Relaxed structures: Sc6IrAg5

In Sc6IrAg5, one Ag atom in 10 (site 1 of 3) was replaced by Mg, Cd or Pt. All runs used one cell of 24 atoms, in which the atoms and the lattice relaxed.

Sc6IrAg5 (Immm), relaxed in SG4 (VASP):
{"group": "Immm", "cell": {"a": 4.73, "b": 6.737, "c": 14.211}, "sites": [["Ag", "2c", 0, 0, 0.5], ["Ag", "4i", 0, 0, 0.1761], ["Ag", "4j", 0, 0.5, 0.1663], ["Ir", "2b", 0, 0.5, 0.5], ["Sc", "4g", 0, 0.2333, 0], ["Sc", "8l", 0, 0.2593, 0.341]]}

Mg substituting for Ag (site 1 of 3) in Sc6IrAg5 (Immm), 1 in 10, relaxed in r2SCAN (our DFT code):
{"group": "C2/m", "cell": {"a": 8.34, "b": 14.323, "c": 8.341, "beta": 110.27}, "sites": [["Ag", "2b", 0, 0.5, 0], ["Ag", "4g", 0, 0.1789, 0], ["Ag", "4h", 0, 0.3251, 0.5], ["Ag", "8j", 0.243, 0.1598, 0.7443], ["Ir", "4i", 0.2454, 0, 0.2561], ["Mg", "2c", 0, 0, 0.5], ["Sc", "4i", 0.111, 0.5, 0.3819], ["Sc", "4i", 0.1161, 0, 0.8897], ["Sc", "8j", 0.1306, 0.3411, 0.8714], ["Sc", "8j", 0.1321, 0.163, 0.3662]]}

Mg substituting for Ag (site 1 of 3) in Sc6IrAg5 (Immm), 1 in 10, relaxed in PBEsol (our DFT code):
{"group": "C2/m", "cell": {"a": 8.269, "b": 14.185, "c": 8.269, "beta": 110.38}, "sites": [["Ag", "2b", 0, 0.5, 0], ["Ag", "4g", 0, 0.1797, 0], ["Ag", "4h", 0, 0.3246, 0.5], ["Ag", "8j", 0.2436, 0.1604, 0.7451], ["Ir", "4i", 0.2453, 0, 0.2564], ["Mg", "2c", 0, 0, 0.5], ["Sc", "4i", 0.1111, 0.5, 0.3818], ["Sc", "4i", 0.1162, 0, 0.8898], ["Sc", "8j", 0.1307, 0.3412, 0.871], ["Sc", "8j", 0.1321, 0.1631, 0.3665]]}

Mg substituting for Ag (site 1 of 3) in Sc6IrAg5 (Immm), 1 in 10, relaxed in SG4 (VASP):
{"group": "C2/m", "cell": {"a": 8.283, "b": 14.209, "c": 8.284, "beta": 110.36}, "sites": [["Ag", "2b", 0, 0.5, 0], ["Ag", "4g", 0, 0.1785, 0], ["Ag", "4h", 0, 0.3252, 0.5], ["Ag", "8j", 0.2442, 0.1609, 0.7457], ["Ir", "4i", 0.2458, 0, 0.2558], ["Mg", "2c", 0, 0, 0.5], ["Sc", "4i", 0.1112, 0.5, 0.3817], ["Sc", "4i", 0.1165, 0, 0.8897], ["Sc", "8j", 0.1305, 0.341, 0.8711], ["Sc", "8j", 0.132, 0.1631, 0.3667]]}

Cd substituting for Ag (site 1 of 3) in Sc6IrAg5 (Immm), 1 in 10, relaxed in r2SCAN (our DFT code):
{"group": "C2/m", "cell": {"a": 8.34, "b": 14.305, "c": 8.341, "beta": 110.29}, "sites": [["Ag", "2b", 0, 0.5, 0], ["Ag", "4g", 0, 0.1762, 0], ["Ag", "4h", 0, 0.3245, 0.5], ["Ag", "8j", 0.2471, 0.1631, 0.7478], ["Cd", "2c", 0, 0, 0.5], ["Ir", "4i", 0.2487, 0, 0.2518], ["Sc", "4i", 0.1125, 0.5, 0.3825], ["Sc", "4i", 0.1169, 0, 0.8878], ["Sc", "8j", 0.1299, 0.3409, 0.8709], ["Sc", "8j", 0.1317, 0.1617, 0.3676]]}

Cd substituting for Ag (site 1 of 3) in Sc6IrAg5 (Immm), 1 in 10, relaxed in PBEsol (our DFT code):
{"group": "C2/m", "cell": {"a": 8.268, "b": 14.17, "c": 8.269, "beta": 110.41}, "sites": [["Ag", "2b", 0, 0.5, 0], ["Ag", "4g", 0, 0.1772, 0], ["Ag", "4h", 0, 0.3238, 0.5], ["Ag", "8j", 0.2471, 0.1636, 0.748], ["Cd", "2c", 0, 0, 0.5], ["Ir", "4i", 0.2486, 0, 0.252], ["Sc", "4i", 0.1127, 0.5, 0.3825], ["Sc", "4i", 0.1168, 0, 0.8877], ["Sc", "8j", 0.1299, 0.341, 0.8708], ["Sc", "8j", 0.1317, 0.1617, 0.3677]]}

Cd substituting for Ag (site 1 of 3) in Sc6IrAg5 (Immm), 1 in 10, relaxed in SG4 (VASP):
{"group": "C2/m", "cell": {"a": 8.28, "b": 14.196, "c": 8.281, "beta": 110.35}, "sites": [["Ag", "2b", 0, 0.5, 0], ["Ag", "4g", 0, 0.176, 0], ["Ag", "4h", 0, 0.3247, 0.5], ["Ag", "8j", 0.2473, 0.1636, 0.7481], ["Cd", "2c", 0, 0, 0.5], ["Ir", "4i", 0.2488, 0, 0.2518], ["Sc", "4i", 0.1129, 0.5, 0.3823], ["Sc", "4i", 0.1171, 0, 0.8875], ["Sc", "8j", 0.1297, 0.3407, 0.8709], ["Sc", "8j", 0.1315, 0.1619, 0.3679]]}

Pt substituting for Ag (site 1 of 3) in Sc6IrAg5 (Immm), 1 in 10, relaxed in r2SCAN (our DFT code):
{"group": "C2/m", "cell": {"a": 8.243, "b": 14.302, "c": 8.24, "beta": 109.17}, "sites": [["Ag", "2b", 0, 0.5, 0], ["Ag", "4g", 0, 0.1758, 0], ["Ag", "4h", 0, 0.3249, 0.5], ["Ag", "8j", 0.2445, 0.33, 0.245], ["Ir", "4i", 0.2482, 0, 0.2521], ["Pt", "2c", 0, 0, 0.5], ["Sc", "4i", 0.1163, 0, 0.8767], ["Sc", "4i", 0.1236, 0.5, 0.3839], ["Sc", "8j", 0.125, 0.1553, 0.375], ["Sc", "8j", 0.1311, 0.343, 0.8688]]}

Pt substituting for Ag (site 1 of 3) in Sc6IrAg5 (Immm), 1 in 10, relaxed in PBEsol (our DFT code):
{"group": "C2/m", "cell": {"a": 8.167, "b": 14.185, "c": 8.162, "beta": 109.23}, "sites": [["Ag", "2b", 0, 0.5, 0], ["Ag", "4g", 0, 0.1763, 0], ["Ag", "4h", 0, 0.3243, 0.5], ["Ag", "8j", 0.2449, 0.3297, 0.2457], ["Ir", "4i", 0.2484, 0, 0.2518], ["Pt", "2c", 0, 0, 0.5], ["Sc", "4i", 0.1166, 0, 0.8771], ["Sc", "4i", 0.1231, 0.5, 0.3836], ["Sc", "8j", 0.1252, 0.1555, 0.3747], ["Sc", "8j", 0.1309, 0.3426, 0.869]]}

Pt substituting for Ag (site 1 of 3) in Sc6IrAg5 (Immm), 1 in 10, relaxed in SG4 (VASP):
{"group": "C2/m", "cell": {"a": 8.178, "b": 14.204, "c": 8.175, "beta": 109.18}, "sites": [["Ag", "2b", 0, 0.5, 0], ["Ag", "4g", 0, 0.1754, 0], ["Ag", "4h", 0, 0.3254, 0.5], ["Ag", "8j", 0.2452, 0.3301, 0.2459], ["Ir", "4i", 0.2483, 0, 0.252], ["Pt", "2c", 0, 0, 0.5], ["Sc", "4i", 0.1167, 0, 0.8769], ["Sc", "4i", 0.1234, 0.5, 0.3834], ["Sc", "8j", 0.1251, 0.1558, 0.3748], ["Sc", "8j", 0.1308, 0.3424, 0.8692]]}
